Relaxed surfaces of MgTe (R-3m)

Miller indices refer to the conventional cell with roughly a = 4.2 Å, c = 71.8 Å. A slab's termination, or an adsorbate's site, needn't be the most stable one. Unless it was free, the lattice is the bulk crystal's, which may come from another functional.

A (1 1 -2 42) slab (56 Mg and 56 Te atoms), relaxed in r2SCAN+rVV10:
112
Lattice="7.2582 0 0 2.4194 37.8591 0 0 0 23.5967" pbc="T T F"
Te 3.823 4.876 7.023
Te 5.891 10.33 6.971
Te 8.161 15.755 6.964
Te 6.188 21.175 7.006
Te 8.293 26.563 7.022
Te 6.268 31.964 7.068
Te 8.297 37.338 7.056
Mg 6.939 13.027 7.405
Mg 7.3 18.449 7.428
Mg 4.929 2.143 7.5
Mg 4.766 7.572 7.483
Mg 7.135 23.841 7.454
Mg 7.399 29.24 7.487
Mg 7.174 34.638 7.527
Te 7.368 3.176 8.391
Te 2.351 8.562 8.378
Te 4.619 14.121 8.404
Te 2.49 19.445 8.354
Te 4.733 24.872 8.416
Te 2.567 30.253 8.431
Mg 3.186 16.606 8.483
Mg 3.915 21.995 8.542
Te 4.745 35.647 8.451
Mg 0.892 0.31 8.603
Mg 1.552 5.694 8.558
Mg 3.728 11.223 8.556
Mg 3.315 27.391 8.551
Mg 3.987 32.783 8.6
Mg 7.159 9.782 9.532
Mg 4.873 4.384 9.708
Te 1.214 12.397 9.66
Mg 7.119 15.269 9.663
Mg 7.268 20.632 9.703
Mg 7.228 26.042 9.721
Te 6.22 6.996 9.781
Te 5.913 17.899 9.801
Te 8.579 23.238 9.781
Te 5.982 28.669 9.837
Mg 7.335 31.43 9.761
Mg 7.242 36.863 9.773
Te 3.509 1.596 9.86
Te 8.61 34.049 9.876
Mg 3.614 8.064 10.999
Mg 1.086 2.654 11.092
Te 4.82 10.78 11.145
Mg 3.594 13.504 11.087
Mg 3.541 18.905 11.077
Mg 3.676 24.313 11.117
Mg 3.624 29.703 11.142
Te 2.474 5.352 11.22
Te 2.325 16.194 11.152
Te 4.844 21.614 11.197
Te 2.405 26.999 11.21
Mg 3.713 35.155 11.164
Te 4.902 32.432 11.262
Te 9.635 37.798 11.254
Te 1.253 9.219 12.343
Te 5.985 14.585 12.334
Te 5.994 3.805 12.377
Mg 7.174 11.862 12.433
Te 8.483 20.018 12.387
Te 6.044 25.403 12.4
Te 8.562 30.822 12.445
Mg 7.382 6.504 12.505
Mg 7.264 17.314 12.455
Mg 7.211 22.704 12.479
Mg 7.346 28.112 12.519
Mg 7.294 33.513 12.509
Te 6.067 36.237 12.452
Mg 4.854 1.093 12.598
Te 4.958 7.561 13.737
Te 2.277 12.968 13.72
Te 2.248 2.162 13.815
Mg 3.646 10.154 13.824
Mg 3.552 15.587 13.835
Te 4.905 18.348 13.76
Te 2.308 23.779 13.816
Te 4.974 29.118 13.795
Mg 3.595 4.774 13.889
Mg 3.659 20.975 13.875
Mg 3.619 26.385 13.893
Mg 3.769 31.748 13.934
Te 2.415 34.619 13.937
Mg 3.729 37.235 14.065
Mg 6.916 3.464 15.039
Mg 7.576 8.848 14.993
Mg 6.9 14.233 14.996
Mg 7.572 19.626 15.046
Mg 7.159 35.794 15.04
Te 6.143 11.37 15.146
Mg 6.973 25.022 15.054
Mg 7.701 30.41 15.114
Te 6.117 0.596 15.218
Te 1.1 5.982 15.205
Te 8.32 16.764 15.166
Te 6.154 22.145 15.181
Te 8.397 27.572 15.243
Te 6.268 32.896 15.192
Mg 3.702 1.586 16.113
Mg 3.539 7.015 16.096
Mg 3.714 12.379 16.07
Mg 3.489 17.777 16.11
Mg 3.752 23.176 16.142
Mg 3.588 28.568 16.169
Mg 3.949 33.99 16.191
Te 2.59 9.679 16.54
Te 4.62 15.053 16.529
Te 4.645 4.282 16.574
Te 2.594 20.454 16.575
Te 4.699 25.842 16.591
Te 2.726 31.262 16.633
Te 4.997 36.687 16.625

A (0 1 -1 20) slab (35 Mg and 35 Te atoms), relaxed in r2SCAN+rVV10:
70
Lattice="4.1905 0 0 0 34.0323 0 0 0 25.9881" pbc="T T F"
Te 0 14.23 7.117
Te 0 4.347 7.41
Mg 2.095 16.079 7.64
Te 0 28.459 7.578
Te 0 18.478 7.69
Mg 2.095 6.214 7.943
Te 0 8.553 7.992
Mg 0 11.44 7.983
Mg 2.095 30.322 8.113
Mg 0 1.547 8.224
Te 0 32.685 8.21
Mg 2.095 20.458 8.255
Te 0 22.744 8.349
Mg 0 25.642 8.37
Te 2.095 11.831 9.793
Te 2.095 1.892 10.048
Mg 0 14.017 10.024
Mg 2.095 8.87 10.128
Te 2.095 25.968 10.187
Mg 0 4.074 10.304
Mg 2.095 32.978 10.332
Te 2.095 16.013 10.483
Mg 2.095 23.009 10.52
Mg 0 28.145 10.472
Mg 0 18.082 10.583
Te 2.095 6.03 10.816
Te 2.095 30.13 10.97
Te 2.095 20.129 11.086
Te 0 9.228 12.307
Te 0 33.333 12.558
Mg 2.095 11.274 12.664
Te 0 23.361 12.693
Mg 2.095 1.353 12.92
Mg 0 6.356 12.859
Te 0 13.393 12.994
Mg 0 30.409 12.994
Mg 0 20.429 13.129
Mg 2.095 25.432 13.068
Te 0 3.424 13.295
Mg 2.095 15.511 13.324
Te 0 27.485 13.43
Te 0 17.557 13.681
Te 2.095 6.656 14.902
Te 2.095 30.687 15.018
Te 2.095 20.756 15.173
Mg 0 8.703 15.405
Mg 2.095 3.777 15.468
Te 2.095 10.772 15.505
Mg 0 32.672 15.516
Mg 0 22.712 15.684
Mg 2.095 27.839 15.656
Te 2.095 0.817 15.801
Mg 2.095 17.915 15.86
Te 2.095 24.893 15.941
Mg 0 12.769 15.964
Te 2.095 14.954 16.195
Mg 0 1.143 17.618
Te 0 4.042 17.64
Mg 2.095 6.328 17.733
Mg 0 25.238 17.764
Te 0 28.133 17.778
Mg 2.095 30.496 17.875
Mg 0 15.345 18.005
Te 0 18.233 17.996
Mg 2.095 20.572 18.045
Te 0 8.308 18.298
Mg 2.095 10.706 18.348
Te 0 32.358 18.41
Te 0 22.438 18.578
Te 0 12.555 18.872

A (01-12) slab (21 Mg and 21 Te atoms), relaxed in r2SCAN+rVV10:
42
Lattice="4.1905 0 0 0 24.0563 0 0 0 25.6678" pbc="T T F"
Te 0 2.868 7.165
Te 0 9.664 7.831
Mg 2.095 1.198 8.31
Te 0 16.478 8.442
Mg 2.095 4.235 8.638
Mg 2.095 8.026 9.012
Te 0 23.251 9.112
Mg 2.095 11.057 9.288
Mg 2.095 14.85 9.64
Te 0 6.039 9.827
Mg 2.095 17.88 9.892
Mg 2.095 21.631 10.329
Te 0 12.87 10.457
Te 2.095 2.493 10.943
Te 0 19.694 11.078
Te 2.095 9.319 11.605
Mg 0 0.61 11.679
Mg 0 4.077 12.202
Te 2.095 16.169 12.227
Mg 0 7.506 12.515
Mg 0 10.933 12.834
Te 2.095 22.961 12.834
Mg 0 14.36 13.153
Te 2.095 5.697 13.441
Mg 0 17.79 13.466
Mg 0 21.256 13.989
Te 2.095 12.547 14.062
Te 0 2.173 14.59
Te 2.095 19.373 14.725
Te 0 8.996 15.211
Mg 2.095 0.235 15.339
Mg 2.095 3.987 15.776
Te 0 15.827 15.841
Mg 2.095 7.016 16.027
Mg 2.095 10.809 16.38
Te 0 22.672 16.555
Mg 2.095 13.841 16.655
Mg 2.095 17.632 17.03
Te 0 5.388 17.226
Mg 2.095 20.669 17.358
Te 0 12.202 17.836
Te 0 18.998 18.502

A (01-15) slab (42 Mg and 42 Te atoms), relaxed in r2SCAN+rVV10:
84
Lattice="8.381 0 0 2.0953 24.6868 0 0 0 24.8754" pbc="T T F"
Te 4.215 15.311 7.164
Te 8.378 15.36 7.192
Te 2.094 1.183 7.402
Te 6.285 1.164 7.389
Mg 6.279 10.065 8.024
Mg 2.1 13.554 8.035
Mg 6.289 13.524 8.218
Mg 2.099 24.035 8.3
Mg 6.281 24.037 8.314
Te 8.451 11.518 8.628
Te 4.117 11.51 8.669
Mg 2.117 16.484 8.817
Mg 6.28 16.499 8.829
Te 8.383 21.936 8.794
Te 4.19 21.959 8.816
Te 2.102 7.694 8.937
Mg 4.208 2.313 9.045
Mg 8.362 2.31 9.036
Te 6.285 7.588 8.998
Mg 2.1 20.165 9.774
Mg 6.283 20.166 9.775
Mg 8.516 5.953 10.05
Mg 4.057 5.971 10.118
Te 4.189 18.136 10.227
Te 8.385 18.149 10.25
Te 2.095 3.864 10.529
Te 6.283 3.985 10.469
Mg 4.052 9.134 10.519
Mg 8.519 9.129 10.5
Te 2.102 14.424 10.851
Te 6.285 14.488 10.92
Te 4.2 0.274 11.085
Te 8.37 0.277 11.085
Mg 4.225 12.462 11.53
Mg 8.352 12.47 11.483
Mg 8.378 22.989 11.532
Mg 4.193 23.002 11.568
Te 6.297 10.491 12.132
Te 2.087 10.561 12.194
Mg 4.171 15.873 12.322
Mg 8.405 15.916 12.275
Te 2.095 21.13 12.438
Te 6.286 21.13 12.438
Mg 2.071 1.658 12.601
Mg 6.306 1.701 12.553
Te 8.39 7.012 12.682
Te 4.179 7.082 12.744
Mg 6.252 5.112 13.345
Mg 4.193 19.271 13.344
Mg 8.378 19.258 13.307
Mg 2.125 5.104 13.393
Te 2.106 17.296 13.79
Te 6.276 17.299 13.791
Te 4.192 3.086 13.956
Te 8.374 3.149 14.025
Te 8.382 13.709 14.347
Mg 1.957 8.445 14.375
Mg 6.425 8.439 14.356
Te 4.193 13.588 14.407
Te 4.186 24.111 14.625
Te 8.383 24.124 14.649
Mg 1.961 11.62 14.826
Mg 6.42 11.603 14.758
Mg 2.09 22.095 15.102
Mg 6.288 22.095 15.1
Mg 2.115 15.263 15.84
Mg 6.269 15.26 15.83
Te 8.375 9.88 15.938
Te 4.191 9.986 15.878
Mg 4.196 1.074 16.046
Mg 8.36 1.089 16.059
Te 4.188 20.325 16.082
Te 8.381 20.302 16.06
Te 2.025 6.056 16.247
Te 6.359 6.064 16.206
Mg 2.091 18.226 16.576
Mg 6.29 18.224 16.562
Mg 4.188 4.05 16.658
Mg 8.376 4.019 16.841
Mg 4.198 7.508 16.851
Te 4.192 16.409 17.487
Te 8.383 16.39 17.473
Te 2.099 2.213 17.684
Te 6.261 2.262 17.712
